Relaxed structures: Ge/In0.125Ga0.875As0.125P0.625Sb0.25 on Ge(110)

Each layer is strained to the substrate's lattice, and an alloy is one quasirandom cell.

Bulk In0.125Ga0.875As0.125P0.625Sb0.25, strained in its (110) plane (2 As, 14 Ga, 2 In, 10 P and 4 Sb atoms), relaxed in r2SCAN+rVV10:
32
Lattice="7.9903 0 0 0 11.3 0 0 0 8.0655" pbc="T T T"
P 2.089 4.296 0.938
Ga 4.043 0.013 1.005
P 5.923 4.208 1.02
Ga 7.976 5.432 0.984
Ga 4.037 5.723 1.002
P 2.056 9.936 1.025
P 5.941 9.915 1.01
Ga 7.96 11.117 1.071
In 2.046 2.69 2.881
P 4.032 7.18 2.887
P 4.116 1.295 3.004
As 7.867 1.28 2.991
Ga 5.925 2.799 2.992
Sb 7.969 7.066 2.996
Ga 2.136 8.549 2.959
Ga 5.873 8.612 2.982
P 5.939 4.113 5.022
In 4.111 5.87 5.031
As 2.07 9.907 5.029
P 5.919 9.889 5.042
Ga 7.93 11.17 4.98
Ga 4.055 0.071 5.059
Sb 1.971 4.216 5.112
Ga 7.784 5.529 5.053
P 4.043 1.379 7.097
Sb 7.987 1.381 7.096
Ga 5.864 2.883 7.085
Sb 7.947 7.097 7.079
Ga 2.117 8.568 7.125
Ga 5.874 8.633 7.099
Ga 2.173 2.782 7.211
P 4.033 7.199 7.181

A superlattice of the two layers (4 As, 28 Ga, 64 Ge, 4 In, 20 P and 8 Sb atoms), relaxed in r2SCAN:
128
Lattice="7.9903 0 0 0 11.3 0 0 0 32.1117" pbc="T T T"
Ge 5.947 4.276 0.939
Ge 4.004 0.088 1.015
Ge 2.052 4.268 1.023
Ge 4.004 5.769 1.016
Ge 2.028 9.928 0.968
Ge 5.96 9.941 1.016
Ge 7.989 5.603 1.121
Ge 7.983 11.259 1.161
Ge 0.005 1.529 3.032
Ge 3.986 1.519 3.012
Ge 5.974 2.927 2.995
Ge 0.005 7.139 3.027
Ge 3.99 7.151 3.035
Ge 5.982 8.546 3.02
Ge 2.008 8.566 3.007
Ge 2.013 2.944 3.065
Ge 3.995 0.073 4.996
Ge 7.987 0.105 5.026
Ge 5.997 4.324 5.016
Ge 3.994 5.726 5.023
Ge 7.989 5.749 5.036
Ge 1.986 9.974 5.016
Ge 6.001 9.971 5.016
Ge 1.99 4.331 5.062
Ge 3.995 1.494 7.003
Ge 7.988 1.501 7.032
Ge 1.998 2.909 7.041
Ge 5.991 2.914 7.025
Ge 3.996 7.157 7.012
Ge 7.986 7.157 7.026
Ge 1.995 8.569 7.029
Ge 5.992 8.572 7.029
Ge 3.996 0.093 9.015
Ge 7.987 0.087 9.024
Ge 2.001 4.327 9.028
Ge 5.988 4.323 9.037
Ge 3.996 5.746 9.013
Ge 7.989 5.735 9.009
Ge 1.999 9.978 9.038
Ge 5.989 9.979 9.034
Ge 0 1.5 11.015
Ge 3.995 1.494 11.023
Ge 1.999 2.911 11.019
Ge 3.998 7.155 11.012
Ge 7.987 7.154 10.992
Ge 1.996 8.566 11.047
Ge 5.994 8.57 11.039
Ge 5.991 2.913 11.053
Ge 0.004 0.114 13.024
Ge 3.994 0.088 13.032
Ge 1.994 4.337 12.999
Ge 3.994 5.746 13.006
Ge 0.003 5.762 12.984
Ge 6.002 9.985 13.049
Ge 5.998 4.335 13.063
Ge 1.991 9.974 13.067
Ge 2.014 2.885 14.965
Ge 4.001 7.09 15.041
Ge 7.985 7.08 15.029
Ge 5.99 8.504 15.017
Ge 3.988 1.445 15.065
Ge 0.012 1.458 15.063
Ge 5.981 2.862 15.052
Ge 2.002 8.514 15.062
P 2.025 4.239 16.88
Ga 7.967 5.478 16.855
P 5.981 9.854 16.95
Ga 7.972 11.168 16.914
P 5.971 4.154 17.043
Ga 4.029 5.609 16.969
P 2.018 9.87 17.012
Ga 4.026 11.224 16.979
In 2.038 2.581 18.794
P 4.036 7.107 18.839
As 7.862 1.178 18.946
Ga 2.124 8.462 18.934
Ga 5.883 8.548 18.936
P 4.123 1.199 18.982
Ga 5.943 2.706 18.978
Sb 7.962 6.995 18.954
Ga 7.932 11.074 20.933
P 5.935 4.036 20.985
Sb 1.984 4.125 21.027
Ga 7.792 5.435 20.998
In 4.113 5.8 20.986
As 2.076 9.829 20.987
P 5.914 9.809 20.999
Ga 4.057 11.297 21.034
Sb 7.988 1.299 23.04
Ga 5.865 2.799 23.033
Sb 7.954 7.005 23.03
Ga 5.878 8.543 23.044
P 4.043 1.299 23.061
Ga 2.173 2.702 23.146
P 4.034 7.114 23.139
Ga 2.12 8.482 23.065
P 2.087 4.208 24.947
P 5.927 4.125 25.017
Ga 7.979 5.349 25.012
Ga 4.037 5.63 25.015
P 2.055 9.848 25.02
P 5.947 9.829 25.012
Ga 4.042 11.221 25.02
Ga 7.965 11.037 25.084
In 2.049 2.615 26.902
P 4.03 7.081 26.899
Ga 2.139 8.455 26.94
P 4.115 1.214 27.008
As 7.872 1.197 27.01
Ga 5.928 2.711 26.967
Sb 7.975 6.969 27.042
Ga 5.873 8.509 26.966
P 5.933 4.018 28.977
As 2.074 9.821 28.982
P 5.911 9.788 29.005
Ga 7.924 11.054 28.983
Ga 7.783 5.412 29.103
In 4.113 5.775 29.051
Ga 4.058 11.275 29.05
Sb 1.978 4.116 29.16
P 4.044 1.318 31.08
Sb 7.971 1.319 31.075
Ga 5.86 2.847 31.051
Sb 7.945 7.058 31.087
Ga 2.116 8.522 31.077
Ga 5.875 8.617 31.094
P 4.033 7.156 31.183
Ga 2.161 2.697 31.283
